Relaxed surfaces of Te3Ge2Cu2 (R-3m)

Miller indices refer to the conventional cell with roughly a = 4.2 Å, c = 31.6 Å. A slab's termination, or an adsorbate's site, needn't be the most stable one. Unless it was free, the lattice is the bulk crystal's, which may come from another functional.

A (01-15) slab (8 Cu, 8 Ge and 12 Te atoms), relaxed in r2SCAN with the first 14 atoms held:
28
Lattice="4.2189 0 0 2.1095 12.2348 0 0 0 25.5104" pbc="T T F"
Cu 2.109 2.185 10.299
Te 4.219 0.55 10.765
Ge 4.219 10.665 10.953
Te 2.109 8.598 11.171
Ge 4.219 6.531 11.389
Te 2.109 4.41 11.576
Cu 4.219 2.776 12.042
Cu 4.219 0.366 13.468
Te 4.219 10.967 13.934
Ge 2.109 8.846 14.122
Te 4.219 6.779 14.34
Ge 2.109 4.712 14.558
Te 4.219 2.592 14.745
Cu 2.109 0.957 15.211
Te 2.113 2.4 7.494
Ge 4.226 0.409 7.977
Te 4.221 10.431 8.043
Ge 2.116 8.504 8.401
Te 4.22 6.126 8.534
Cu 4.221 3.369 8.695
Cu 2.111 4.648 8.921
Cu 4.217 10.729 16.59
Cu 2.107 12.008 16.816
Te 2.108 9.251 16.976
Ge 4.213 6.873 17.109
Ge 4.211 2.733 17.533
Te 2.107 4.946 17.468
Te 2.106 0.742 18.016

A (01-12) slab (16 Cu, 16 Ge and 24 Te atoms), relaxed in r2SCAN with the first 26 atoms held:
56
Lattice="8.4379 0 0 0 10.8877 0 0 0 28.5044" pbc="T T F"
Ge 0 8.156 11.501
Ge 4.219 8.156 11.501
Cu 2.109 3.681 11.724
Cu 6.328 3.681 11.724
Te 2.109 6.182 12.298
Te 6.328 6.182 12.298
Te 0 2.253 12.646
Te 4.219 2.253 12.646
Cu 0 4.754 13.22
Cu 4.219 4.754 13.22
Ge 2.109 0.279 13.442
Ge 6.328 0.279 13.442
Te 0 9.253 14.252
Te 4.219 9.253 14.252
Ge 2.109 7.339 15.062
Ge 6.328 7.339 15.062
Cu 0 2.864 15.285
Cu 4.219 2.864 15.285
Te 0 5.365 15.859
Te 4.219 5.365 15.859
Te 2.109 1.436 16.207
Te 6.328 1.436 16.207
Cu 2.109 3.937 16.781
Cu 6.328 3.937 16.781
Ge 0 10.349 17.003
Ge 4.219 10.349 17.003
Te 0 10.737 7.114
Ge 1.849 8.931 8.119
Ge 6.588 8.931 8.119
Te 0 6.923 8.758
Te 2.001 3.082 8.879
Te 6.437 3.082 8.879
Te 4.219 6.774 8.957
Ge 0 0.979 9.61
Cu 4.219 4.236 9.719
Cu 2.047 5.517 9.773
Cu 6.39 5.517 9.773
Ge 4.219 1.57 9.909
Cu 0 4.026 10.383
Te 2.099 9.993 10.675
Te 6.338 9.993 10.675
Te 2.119 8.513 17.829
Te 6.318 8.513 17.829
Cu 4.219 3.592 18.122
Ge 0 6.048 18.596
Cu 2.171 2.101 18.731
Cu 6.266 2.101 18.731
Cu 0 3.382 18.785
Ge 4.219 6.639 18.895
Te 0 0.844 19.547
Te 2.218 4.536 19.626
Te 6.22 4.536 19.626
Te 4.219 0.695 19.747
Ge 2.37 9.574 20.386
Ge 6.068 9.574 20.386
Te 4.219 7.769 21.39

A (0 1 -1 11) slab (20 Cu, 20 Ge and 30 Te atoms), relaxed in r2SCAN with the first 26 atoms held:
70
Lattice="8.4379 0 0 2.1095 17.0906 0 0 0 25.6032" pbc="T T F"
Te 4.219 16.997 11.103
Te 8.438 16.997 11.103
Ge 4.219 1.906 11.667
Ge 8.438 1.906 11.667
Cu 4.219 8.403 12.022
Cu 8.438 8.403 12.022
Te 2.109 10.093 12.196
Te 6.328 10.093 12.196
Te 2.109 3.945 12.28
Te 6.328 3.945 12.28
Cu 4.219 5.636 12.453
Cu 8.438 5.636 12.453
Ge 4.219 12.132 12.808
Ge 8.438 12.132 12.808
Te 2.109 14.133 13.372
Te 6.328 14.133 13.372
Ge 4.219 16.133 13.936
Ge 8.438 16.133 13.936
Cu 2.109 5.539 14.291
Cu 6.328 5.539 14.291
Te 4.219 1.081 14.548
Te 8.438 1.081 14.548
Te 4.219 7.229 14.464
Te 8.438 7.229 14.464
Cu 2.109 2.772 14.722
Cu 6.328 2.772 14.722
Te 6.247 15.811 7.386
Ge 8.175 8.057 7.519
Te 6.078 9.9 7.501
Te 2.066 15.824 7.451
Te 2.124 9.537 7.57
Ge 2.382 0.727 8.446
Cu 8.372 14.801 8.423
Ge 6.633 0.77 8.455
Cu 8.373 10.454 8.523
Cu 4.199 14.762 8.482
Te 4.277 2.786 8.852
Te 8.509 2.767 8.873
Cu 4.298 9.321 9.279
Ge 6.537 4.571 9.571
Ge 2.415 4.691 9.594
Cu 2.17 10.919 9.72
Cu 6.261 11.179 9.793
Cu 6.743 8.714 9.873
Te 4.115 12.681 9.921
Te 8.477 12.715 9.858
Te 4.334 6.771 10.067
Te 8.481 6.799 10.064
Cu 2.19 8.399 10.125
Ge 6.356 14.77 10.077
Ge 2.171 14.956 10.186
Cu 4.214 4.389 15.013
Ge 2.079 9.386 15.266
Ge 6.42 9.393 15.276
Te 4.199 11.246 15.627
Te 8.433 11.268 15.588
Cu 6.189 15.91 15.721
Cu 1.975 15.989 15.831
Cu 8.434 3.44 15.876
Ge 2.183 13.434 16.148
Ge 6.428 13.373 16.127
Te 2.237 4.211 16.811
Te 6.183 4.208 16.808
Ge 8.429 5.939 16.938
Te 4.118 15.293 17.076
Te 8.314 15.283 17.07
Ge 4.219 6.824 17.291
Te 2.137 8.54 17.932
Te 6.297 8.547 17.932
Ge 4.212 10.287 18.265
